Relaxed structures from a DFT study of Ta on Rh's site at the 1/2⟨110⟩ edge dislocation in Rh (Fm-3m)

They can include metastable forms and reference structures, such as a clean host or a free molecule. Learned potentials proposed many of the starting structures, and made any amorphous part.

The defect in the dipole's cell (Rh743Ta), relaxed in PBEsol with the first 508 atoms held:
744
Lattice="41.6992 0 0 0.0692 26.1953 2.3156 0 0 9.2623" pbc="T T T"
Rh 36.153 1.019 0.745
Rh 14 1.176 0.719
Rh 38.925 1.153 0.724
Rh 0.006 1.285 0.7
Rh 11.214 1.309 0.691
Rh 2.791 1.379 0.671
Rh 5.601 1.407 0.656
Rh 8.422 1.389 0.664
Rh 22.491 7.32 0.716
Rh 25.157 7.276 0.715
Rh 27.825 7.275 0.715
Rh 30.493 7.317 0.715
Rh 19.832 7.403 0.717
Rh 33.156 7.396 0.716
Rh 17.188 7.516 0.725
Rh 35.806 7.503 0.72
Rh 38.43 7.634 0.739
Rh 33.389 0.894 0.767
Rh 14.578 7.658 0.751
Rh 12.017 7.824 0.811
Rh 41.007 7.792 0.788
Rh 1.848 7.905 0.868
Rh 4.384 7.889 0.949
Rh 9.481 7.899 0.9
Rh 6.939 7.875 0.963
Rh 7.033 3.547 1.344
Rh 12.718 3.399 1.441
Rh 1.308 3.503 1.411
Rh 9.903 3.521 1.391
Rh 4.162 3.551 1.354
Rh 34.696 3.109 1.502
Rh 37.447 3.234 1.481
Rh 40.213 3.371 1.452
Rh 21.224 9.548 1.485
Rh 23.859 9.484 1.477
Rh 26.498 9.463 1.474
Rh 29.138 9.481 1.477
Rh 31.776 9.541 1.483
Rh 18.597 9.649 1.496
Rh 34.407 9.638 1.492
Rh 15.987 9.783 1.515
Rh 37.022 9.764 1.509
Rh 13.395 9.936 1.548
Rh 39.62 9.91 1.537
Rh 34.248 16.243 1.51
Rh 36.844 16.389 1.54
Rh 0.509 10.043 1.577
Rh 3.093 10.103 1.615
Rh 5.663 10.103 1.632
Rh 8.229 10.099 1.623
Rh 10.809 10.058 1.59
Rh 13.569 16.535 1.557
Rh 39.457 16.518 1.558
Rh 0.388 16.619 1.567
Rh 10.941 16.633 1.568
Rh 3.026 16.684 1.574
Rh 5.665 16.708 1.577
Rh 8.304 16.691 1.575
Rh 5.607 5.671 1.94
Rh 2.731 5.662 2.002
Rh 8.459 5.662 1.965
Rh 11.401 5.601 2.108
Rh 16.992 5.339 2.244
Rh 35.967 5.327 2.25
Rh 14.24 5.472 2.208
Rh 38.702 5.452 2.223
Rh 41.498 5.583 2.156
Rh 22.575 11.704 2.241
Rh 25.194 11.664 2.229
Rh 27.812 11.662 2.229
Rh 30.432 11.698 2.241
Rh 7.062 25.436 2.25
Rh 30.541 5.136 2.273
Rh 33.25 5.219 2.264
Rh 19.958 11.789 2.258
Rh 33.052 11.78 2.257
Rh 17.351 11.916 2.278
Rh 35.662 11.901 2.276
Rh 38.263 12.043 2.299
Rh 14.754 12.065 2.305
Rh 12.157 12.201 2.336
Rh 40.862 12.181 2.328
Rh 35.438 18.519 2.309
Rh 38.056 18.652 2.33
Rh 1.667 18.846 2.336
Rh 12.33 18.779 2.334
Rh 40.704 18.763 2.335
Rh 4.334 18.893 2.336
Rh 7.002 18.897 2.336
Rh 9.669 18.858 2.336
Rh 34.92 25 2.33
Rh 37.693 25.135 2.309
Rh 12.598 25.284 2.283
Rh 40.458 25.262 2.287
Rh 1.52 25.368 2.266
Rh 4.286 25.429 2.251
Rh 9.834 25.385 2.261
Rh 1.765 12.274 2.36
Rh 4.365 12.309 2.383
Rh 6.959 12.308 2.386
Rh 9.555 12.281 2.368
Rh 37.538 1.086 3.05
Rh 12.607 1.247 3.021
Rh 40.314 1.221 3.028
Rh 1.398 1.339 3
Rh 4.191 1.401 2.976
Rh 7.014 1.404 2.972
Rh 9.82 1.358 2.991
Rh 23.824 7.293 3.031
Rh 26.491 7.27 3.03
Rh 29.16 7.291 3.031
Rh 21.16 7.357 3.032
Rh 31.826 7.352 3.031
Rh 34.484 7.447 3.033
Rh 18.507 7.456 3.035
Rh 15.878 7.583 3.05
Rh 37.122 7.566 3.042
Rh 31.704 13.924 3.019
Rh 34.305 14.039 3.05
Rh 34.77 0.955 3.071
Rh 13.291 7.742 3.093
Rh 39.725 7.71 3.074
Rh 0.58 7.864 3.14
Rh 16.117 14.2 3.079
Rh 36.904 14.182 3.078
Rh 13.514 14.338 3.102
Rh 39.507 14.319 3.099
Rh 0.423 14.427 3.116
Rh 10.9 14.44 3.12
Rh 3.044 14.491 3.131
Rh 5.663 14.512 3.139
Rh 8.281 14.496 3.134
Rh 36.52 20.767 3.131
Rh 39.245 20.887 3.111
Rh 0.26 20.987 3.099
Rh 11.084 21.003 3.098
Rh 2.967 21.057 3.092
Rh 5.671 21.086 3.089
Rh 8.376 21.067 3.091
Rh 3.115 7.908 3.229
Rh 10.748 7.88 3.169
Rh 5.66 7.875 3.282
Rh 8.213 7.888 3.255
Rh 2.727 3.541 3.696
Rh 5.598 3.55 3.658
Rh 8.47 3.543 3.677
Rh 11.318 3.47 3.736
Rh 33.324 3.054 3.827
Rh 36.07 3.17 3.808
Rh 14.108 3.325 3.774
Rh 38.828 3.302 3.783
Rh 41.604 3.441 3.75
Rh 22.541 9.511 3.796
Rh 25.179 9.468 3.791
Rh 27.818 9.467 3.79
Rh 30.457 9.506 3.795
Rh 19.909 9.594 3.805
Rh 33.093 9.586 3.803
Rh 17.29 9.713 3.82
Rh 35.717 9.698 3.815
Rh 38.323 9.835 3.837
Rh 14.689 9.859 3.846
Rh 32.954 16.171 3.806
Rh 35.545 16.317 3.842
Rh 1.567 23.199 3.843
Rh 9.782 23.215 3.841
Rh 4.304 23.256 3.836
Rh 7.043 23.263 3.835
Rh 12.102 10.006 3.884
Rh 40.914 9.983 3.872
Rh 1.802 10.084 3.913
Rh 4.38 10.106 3.942
Rh 6.945 10.101 3.946
Rh 9.517 10.087 3.924
Rh 14.877 16.474 3.865
Rh 38.149 16.457 3.866
Rh 12.256 16.589 3.879
Rh 40.77 16.573 3.879
Rh 1.706 16.656 3.886
Rh 4.346 16.701 3.892
Rh 6.985 16.704 3.892
Rh 9.623 16.667 3.887
Rh 35.018 22.852 3.903
Rh 37.778 22.985 3.877
Rh 12.524 23.124 3.856
Rh 40.526 23.104 3.858
Rh 9.921 5.642 4.338
Rh 4.181 5.672 4.271
Rh 7.027 5.668 4.258
Rh 1.252 5.631 4.398
Rh 15.623 5.404 4.545
Rh 12.839 5.542 4.488
Rh 40.089 5.519 4.515
Rh 26.503 11.659 4.543
Rh 31.895 5.173 4.585
Rh 34.607 5.27 4.573
Rh 37.33 5.388 4.554
Rh 21.266 11.741 4.565
Rh 23.885 11.679 4.55
Rh 29.122 11.675 4.55
Rh 31.743 11.733 4.564
Rh 18.653 11.848 4.583
Rh 34.359 11.836 4.581
Rh 16.052 11.989 4.606
Rh 36.964 11.971 4.602
Rh 13.456 12.138 4.636
Rh 39.562 12.115 4.629
Rh 34.145 18.441 4.602
Rh 36.742 18.589 4.638
Rh 13.655 18.728 4.648
Rh 39.378 18.711 4.65
Rh 36.308 25.068 4.635
Rh 39.076 25.2 4.614
Rh 0.14 25.319 4.592
Rh 11.216 25.34 4.587
Rh 2.901 25.405 4.573
Rh 5.673 25.44 4.565
Rh 8.449 25.417 4.569
Rh 0.464 12.235 4.659
Rh 10.856 12.248 4.668
Rh 3.066 12.298 4.689
Rh 5.662 12.311 4.703
Rh 8.256 12.3 4.695
Rh 0.334 18.808 4.651
Rh 11.001 18.823 4.651
Rh 3 18.874 4.652
Rh 5.669 18.9 4.652
Rh 8.336 18.883 4.652
Rh 0.006 1.285 5.331
Rh 11.214 1.309 5.322
Rh 2.791 1.379 5.302
Rh 5.601 1.407 5.287
Rh 8.422 1.389 5.295
Rh 22.491 7.32 5.347
Rh 25.157 7.276 5.346
Rh 27.825 7.275 5.346
Rh 30.493 7.317 5.347
Rh 19.832 7.403 5.348
Rh 33.156 7.396 5.347
Rh 30.403 13.889 5.319
Rh 33.389 0.894 5.398
Rh 36.153 1.019 5.376
Rh 14 1.176 5.35
Rh 38.925 1.153 5.355
Rh 17.188 7.516 5.356
Rh 35.806 7.503 5.351
Rh 38.43 7.634 5.37
Rh 14.578 7.658 5.382
Rh 12.017 7.824 5.443
Rh 41.007 7.792 5.419
Rh 33.005 13.975 5.351
Rh 35.604 14.11 5.38
Rh 14.817 14.272 5.407
Rh 38.204 14.253 5.405
Rh 12.208 14.394 5.427
Rh 40.813 14.378 5.423
Rh 1.733 14.465 5.44
Rh 9.59 14.474 5.443
Rh 37.885 20.829 5.435
Rh 40.603 20.94 5.42
Rh 1.614 21.026 5.41
Rh 9.729 21.04 5.409
Rh 12.44 20.958 5.419
Rh 4.32 21.077 5.406
Rh 7.023 21.083 5.405
Rh 1.848 7.905 5.5
Rh 9.481 7.899 5.531
Rh 4.354 14.506 5.452
Rh 6.972 14.509 5.454
Rh 35.145 20.702 5.464
Rh 4.384 7.889 5.58
Rh 6.939 7.875 5.594
Rh 1.308 3.503 6.042
Rh 7.033 3.547 5.975
Rh 9.903 3.521 6.022
Rh 4.162 3.551 5.985
Rh 34.696 3.109 6.133
Rh 37.447 3.234 6.112
Rh 12.718 3.399 6.072
Rh 40.213 3.371 6.083
Rh 21.224 9.548 6.116
Rh 23.859 9.484 6.108
Rh 26.498 9.463 6.105
Rh 29.138 9.481 6.108
Rh 31.776 9.541 6.114
Rh 18.597 9.649 6.127
Rh 34.407 9.638 6.123
Rh 15.987 9.783 6.147
Rh 37.022 9.764 6.14
Rh 34.248 16.243 6.141
Rh 5.673 23.266 6.15
Rh 13.395 9.936 6.179
Rh 39.62 9.91 6.169
Rh 0.509 10.043 6.208
Rh 3.093 10.103 6.246
Rh 10.809 10.058 6.221
Rh 36.844 16.389 6.171
Rh 13.569 16.535 6.188
Rh 39.457 16.518 6.189
Rh 0.388 16.619 6.198
Rh 10.941 16.633 6.199
Rh 3.026 16.684 6.205
Rh 5.665 16.708 6.208
Rh 8.304 16.691 6.206
Rh 36.4 22.92 6.205
Rh 39.153 23.047 6.183
Rh 0.198 23.155 6.166
Rh 2.935 23.233 6.154
Rh 8.413 23.245 6.153
Rh 11.152 23.174 6.163
Rh 5.663 10.103 6.263
Rh 8.229 10.099 6.254
Rh 2.731 5.662 6.633
Rh 5.607 5.671 6.571
Rh 8.459 5.662 6.597
Rh 11.401 5.601 6.739
Rh 14.24 5.472 6.839
Rh 41.498 5.583 6.787
Rh 30.541 5.136 6.904
Rh 33.25 5.219 6.895
Rh 16.992 5.339 6.875
Rh 35.967 5.327 6.881
Rh 38.702 5.452 6.854
Rh 22.575 11.704 6.872
Rh 25.194 11.664 6.86
Rh 27.812 11.662 6.861
Rh 30.432 11.698 6.872
Rh 19.958 11.789 6.889
Rh 33.052 11.78 6.888
Rh 17.351 11.916 6.909
Rh 35.662 11.901 6.907
Rh 38.263 12.043 6.93
Rh 14.754 12.065 6.936
Rh 35.438 18.519 6.94
Rh 37.693 25.135 6.94
Rh 12.598 25.284 6.914
Rh 40.458 25.262 6.919
Rh 1.52 25.368 6.897
Rh 4.286 25.429 6.883
Rh 7.062 25.436 6.881
Rh 9.834 25.385 6.892
Rh 12.157 12.201 6.967
Rh 40.862 12.181 6.959
Rh 1.765 12.274 6.991
Rh 4.365 12.309 7.014
Rh 6.959 12.308 7.017
Rh 9.555 12.281 6.999
Rh 38.056 18.652 6.961
Rh 1.667 18.846 6.967
Rh 12.33 18.779 6.965
Rh 40.704 18.763 6.967
Rh 4.334 18.893 6.967
Rh 7.002 18.897 6.967
Rh 9.669 18.858 6.967
Rh 34.92 25 6.961
Rh 1.398 1.339 7.631
Rh 4.191 1.401 7.607
Rh 7.014 1.404 7.603
Rh 9.82 1.358 7.622
Rh 31.704 13.924 7.65
Rh 34.77 0.955 7.702
Rh 37.538 1.086 7.681
Rh 12.607 1.247 7.652
Rh 40.314 1.221 7.659
Rh 23.824 7.293 7.662
Rh 26.491 7.27 7.661
Rh 29.16 7.291 7.662
Rh 21.16 7.357 7.663
Rh 31.826 7.352 7.662
Rh 34.484 7.447 7.663
Rh 18.507 7.456 7.666
Rh 15.878 7.583 7.681
Rh 37.122 7.566 7.673
Rh 13.291 7.742 7.723
Rh 39.725 7.71 7.705
Rh 34.305 14.039 7.682
Rh 16.117 14.2 7.711
Rh 36.904 14.182 7.709
Rh 13.514 14.338 7.733
Rh 39.507 14.319 7.73
Rh 0.423 14.427 7.747
Rh 39.245 20.887 7.742
Rh 0.26 20.987 7.73
Rh 11.084 21.003 7.729
Rh 2.967 21.057 7.723
Rh 5.671 21.086 7.721
Rh 8.376 21.067 7.722
Rh 0.58 7.864 7.771
Rh 10.748 7.88 7.8
Rh 10.9 14.44 7.751
Rh 3.044 14.491 7.762
Rh 5.663 14.512 7.77
Rh 8.281 14.496 7.765
Rh 36.52 20.767 7.763
Rh 3.115 7.909 7.86
Rh 5.66 7.875 7.913
Rh 8.213 7.888 7.885
Rh 2.727 3.541 8.327
Rh 5.598 3.55 8.288
Rh 8.47 3.543 8.308
Rh 36.07 3.17 8.439
Rh 14.108 3.325 8.405
Rh 38.828 3.302 8.414
Rh 41.604 3.441 8.381
Rh 11.318 3.469 8.366
Rh 22.541 9.511 8.427
Rh 25.179 9.468 8.421
Rh 27.818 9.467 8.421
Rh 30.457 9.506 8.426
Rh 19.909 9.594 8.436
Rh 33.093 9.586 8.434
Rh 35.717 9.698 8.446
Rh 32.954 16.171 8.437
Rh 33.324 3.054 8.457
Rh 17.29 9.713 8.451
Rh 38.323 9.835 8.468
Rh 14.689 9.859 8.477
Rh 12.102 10.006 8.515
Rh 40.914 9.983 8.503
Rh 1.802 10.084 8.544
Rh 35.545 16.317 8.473
Rh 14.877 16.474 8.496
Rh 38.149 16.457 8.497
Rh 12.256 16.589 8.51
Rh 40.77 16.573 8.51
Rh 1.706 16.656 8.517
Rh 4.346 16.701 8.523
Rh 6.985 16.704 8.523
Rh 9.623 16.667 8.518
Rh 35.018 22.852 8.534
Rh 37.778 22.985 8.508
Rh 12.524 23.124 8.487
Rh 40.526 23.104 8.489
Rh 1.567 23.199 8.474
Rh 9.782 23.215 8.472
Rh 4.304 23.256 8.467
Rh 7.043 23.263 8.466
Rh 4.38 10.106 8.573
Rh 6.945 10.101 8.577
Rh 9.517 10.087 8.555
Rh 4.181 5.672 8.902
Rh 7.027 5.668 8.889
Rh 1.251 5.631 9.029
Rh 9.921 5.642 8.969
Rh 12.839 5.542 9.119
Rh 40.089 5.519 9.145
Rh 31.895 5.173 9.216
Rh 34.607 5.27 9.204
Rh 15.623 5.404 9.176
Rh 37.33 5.388 9.185
Rh 21.266 11.741 9.196
Rh 23.885 11.679 9.181
Rh 26.503 11.659 9.174
Rh 29.122 11.675 9.181
Rh 31.743 11.733 9.195
Rh 18.653 11.848 9.214
Rh 34.359 11.836 9.212
Rh 16.052 11.989 9.237
Rh 36.964 11.971 9.233
Rh 34.145 18.441 9.233
Rh 39.076 25.2 9.245
Rh 0.14 25.319 9.223
Rh 11.216 25.34 9.218
Rh 2.901 25.405 9.204
Rh 5.673 25.44 9.196
Rh 8.449 25.417 9.2
Rh 13.456 12.138 9.266
Rh 39.562 12.115 9.259
Rh 0.464 12.235 9.29
Rh 10.856 12.248 9.299
Rh 3.066 12.298 9.32
Rh 5.662 12.311 9.334
Rh 8.256 12.3 9.326
Rh 36.742 18.589 9.269
Rh 13.655 18.728 9.279
Rh 39.378 18.711 9.28
Rh 0.334 18.808 9.282
Rh 11.001 18.823 9.282
Rh 3 18.874 9.282
Rh 5.669 18.9 9.283
Rh 8.336 18.883 9.282
Rh 36.308 25.068 9.266
Rh 30.403 13.889 9.95
Rh 33.005 13.975 9.982
Rh 35.604 14.11 10.011
Rh 14.817 14.272 10.038
Rh 38.204 14.253 10.035
Rh 1.614 21.026 10.041
Rh 9.729 21.04 10.04
Rh 12.44 20.958 10.05
Rh 4.32 21.078 10.036
Rh 7.023 21.083 10.036
Rh 12.208 14.394 10.057
Rh 40.813 14.378 10.054
Rh 1.733 14.465 10.071
Rh 4.354 14.506 10.083
Rh 6.972 14.509 10.085
Rh 9.59 14.474 10.074
Rh 35.145 20.702 10.095
Rh 37.885 20.829 10.066
Rh 40.603 20.94 10.051
Rh 36.4 22.92 10.836
Rh 39.153 23.047 10.813
Rh 0.198 23.155 10.796
Rh 2.935 23.233 10.785
Rh 8.413 23.245 10.784
Rh 11.152 23.174 10.794
Rh 5.673 23.266 10.781
Rh 16.778 1.036 0.742
Rh 25.084 0.74 0.798
Rh 27.86 0.735 0.799
Rh 22.317 0.796 0.785
Rh 30.631 0.794 0.788
Rh 19.552 0.9 0.764
Rh 23.942 16.06 1.431
Rh 26.511 16.064 1.419
Rh 29.079 16.063 1.434
Rh 23.739 2.931 1.526
Rh 26.479 2.907 1.529
Rh 29.217 2.931 1.527
Rh 20.999 3.012 1.514
Rh 31.955 3.005 1.519
Rh 18.251 3.12 1.497
Rh 15.493 3.253 1.474
Rh 21.36 16.121 1.468
Rh 31.661 16.115 1.47
Rh 18.774 16.253 1.508
Rh 16.181 16.406 1.539
Rh 25.237 18.276 2.086
Rh 27.79 18.281 2.101
Rh 22.701 18.26 2.166
Rh 30.327 18.259 2.174
Rh 22.426 5.139 2.272
Rh 25.132 5.091 2.276
Rh 27.837 5.091 2.276
Rh 19.714 5.226 2.261
Rh 20.161 18.364 2.252
Rh 32.865 18.36 2.256
Rh 17.592 18.532 2.306
Rh 14.976 18.669 2.328
Rh 18.144 25.013 2.331
Rh 15.365 25.155 2.306
Rh 23.724 24.792 2.375
Rh 26.534 24.76 2.394
Rh 29.358 24.785 2.385
Rh 20.935 24.874 2.356
Rh 32.143 24.873 2.355
Rh 15.389 1.107 3.046
Rh 21.311 13.932 3.018
Rh 23.912 13.871 2.99
Rh 26.507 13.859 2.979
Rh 29.103 13.867 2.991
Rh 26.493 0.749 3.12
Rh 23.698 0.763 3.108
Rh 29.251 0.759 3.11
Rh 32.011 0.841 3.093
Rh 20.915 0.862 3.095
Rh 18.161 0.968 3.069
Rh 18.712 14.05 3.051
Rh 16.52 20.782 3.13
Rh 13.795 20.905 3.109
Rh 19.291 20.649 3.181
Rh 33.757 20.635 3.174
Rh 22.154 20.527 3.304
Rh 30.892 20.528 3.295
Rh 25.143 20.489 3.414
Rh 27.969 20.501 3.42
Rh 25.227 16.067 3.739
Rh 27.793 16.063 3.74
Rh 25.108 2.914 3.844
Rh 27.849 2.911 3.846
Rh 22.37 2.967 3.837
Rh 30.586 2.963 3.84
Rh 19.626 3.061 3.823
Rh 16.873 3.184 3.802
Rh 22.653 16.085 3.764
Rh 30.368 16.079 3.766
Rh 20.068 16.18 3.804
Rh 17.48 16.332 3.841
Rh 20.824 22.719 3.943
Rh 32.244 22.716 3.936
Rh 18.011 22.866 3.9
Rh 15.27 23.005 3.876
Ta 23.668 22.585 3.995
Rh 26.532 22.623 4.028
Rh 29.44 22.623 3.989
Rh 23.963 18.277 4.437
Rh 26.516 18.283 4.405
Rh 29.061 18.263 4.446
Rh 21.431 18.295 4.532
Rh 31.595 18.293 4.534
Rh 23.78 5.108 4.592
Rh 26.485 5.085 4.593
Rh 29.187 5.106 4.59
Rh 21.07 5.179 4.583
Rh 18.356 5.277 4.569
Rh 18.884 18.453 4.599
Rh 16.289 18.604 4.636
Rh 16.751 25.087 4.633
Rh 13.98 25.223 4.61
Rh 22.328 24.82 4.68
Rh 25.127 24.772 4.706
Rh 27.956 24.764 4.702
Rh 30.754 24.824 4.686
Rh 19.533 24.942 4.654
Rh 33.533 24.935 4.657
Rh 22.613 13.893 5.318
Rh 25.21 13.861 5.297
Rh 27.804 13.859 5.298
Rh 25.089 0.735 5.422
Rh 27.866 0.739 5.434
Rh 22.311 0.794 5.409
Rh 30.631 0.793 5.418
Rh 19.547 0.902 5.398
Rh 16.778 1.035 5.373
Rh 20.011 13.983 5.35
Rh 17.415 14.125 5.381
Rh 15.156 20.847 5.434
Rh 32.344 20.574 5.538
Rh 17.898 20.717 5.461
Rh 20.723 20.583 5.552
Rh 23.696 20.493 5.726
Rh 26.531 20.498 5.743
Rh 29.419 20.505 5.685
Rh 20.998 3.009 6.147
Rh 18.251 3.12 6.13
Rh 15.492 3.253 6.105
Rh 21.359 16.115 6.1
Rh 23.942 16.072 6.062
Rh 26.51 16.061 6.053
Rh 29.079 16.064 6.065
Rh 31.661 16.115 6.101
Rh 18.774 16.254 6.139
Rh 23.739 2.931 6.157
Rh 26.479 2.905 6.162
Rh 29.218 2.931 6.161
Rh 31.954 3.004 6.15
Rh 16.181 16.406 6.17
Rh 19.418 22.791 6.229
Rh 33.636 22.783 6.234
Rh 16.647 22.938 6.206
Rh 13.895 23.067 6.18
Rh 25.099 22.627 6.331
Rh 27.983 22.615 6.321
Rh 22.242 22.654 6.278
Rh 30.844 22.658 6.28
Rh 25.237 18.294 6.73
Rh 27.79 18.278 6.73
Rh 22.69 18.255 6.805
Rh 30.328 18.261 6.805
Rh 22.426 5.139 6.902
Rh 25.133 5.092 6.907
Rh 27.836 5.09 6.908
Rh 19.714 5.226 6.893
Rh 20.159 18.366 6.883
Rh 32.866 18.36 6.887
Rh 17.591 18.533 6.937
Rh 15.364 25.155 6.937
Rh 14.976 18.67 6.959
Rh 23.722 24.786 7.016
Rh 26.549 24.764 7.021
Rh 29.353 24.784 7.011
Rh 20.929 24.875 6.98
Rh 32.144 24.874 6.986
Rh 18.146 25.013 6.957
Rh 23.913 13.874 7.621
Rh 26.507 13.858 7.611
Rh 29.103 13.868 7.622
Rh 26.47 0.729 7.747
Rh 20.935 0.842 7.722
Rh 23.699 0.778 7.721
Rh 29.25 0.76 7.743
Rh 32.01 0.84 7.724
Rh 18.164 0.967 7.7
Rh 15.391 1.105 7.677
Rh 21.312 13.931 7.65
Rh 18.713 14.051 7.682
Rh 13.797 20.905 7.741
Rh 19.287 20.644 7.806
Rh 33.757 20.636 7.805
Rh 16.522 20.784 7.763
Rh 30.882 20.531 7.933
Rh 22.189 20.538 7.952
Rh 27.978 20.491 8.04
Rh 25.128 20.512 8.058
Rh 16.874 3.185 8.434
Rh 22.652 16.086 8.395
Rh 25.227 16.069 8.369
Rh 27.793 16.062 8.37
Rh 30.369 16.079 8.397
Rh 20.068 16.18 8.436
Rh 25.109 2.914 8.476
Rh 27.847 2.91 8.477
Rh 22.369 2.968 8.469
Rh 30.586 2.964 8.472
Rh 19.627 3.061 8.454
Rh 17.48 16.332 8.472
Rh 18.029 22.866 8.533
Rh 15.269 23.005 8.507
Rh 23.659 22.623 8.628
Rh 29.417 22.626 8.622
Rh 20.779 22.716 8.568
Rh 32.244 22.715 8.568
Rh 26.603 22.618 8.654
Rh 26.515 18.293 9.034
Rh 23.963 18.276 9.067
Rh 29.061 18.261 9.079
Rh 23.78 5.11 9.221
Rh 26.484 5.085 9.223
Rh 29.188 5.107 9.222
Rh 21.071 5.179 9.214
Rh 18.355 5.279 9.2
Rh 21.428 18.3 9.163
Rh 31.595 18.294 9.165
Rh 18.882 18.451 9.231
Rh 13.98 25.222 9.241
Rh 16.289 18.605 9.267
Rh 22.323 24.818 9.309
Rh 25.13 24.758 9.33
Rh 27.957 24.772 9.343
Rh 30.752 24.822 9.315
Rh 19.536 24.943 9.29
Rh 33.532 24.935 9.288
Rh 16.752 25.085 9.263
Rh 22.612 13.895 9.949
Rh 25.211 13.861 9.928
Rh 27.804 13.858 9.929
Rh 20.011 13.983 9.981
Rh 17.415 14.125 10.012
Rh 17.902 20.718 10.099
Rh 15.156 20.847 10.066
Rh 20.71 20.582 10.178
Rh 32.346 20.574 10.167
Rh 23.673 20.5 10.34
Rh 29.406 20.504 10.325
Rh 26.549 20.497 10.372
Rh 16.647 22.937 10.833
Rh 13.895 23.067 10.811
Rh 22.243 22.657 10.917
Rh 30.843 22.657 10.905
Rh 19.423 22.793 10.869
Rh 33.636 22.783 10.864
Rh 25.095 22.617 10.965
Rh 27.983 22.62 10.972
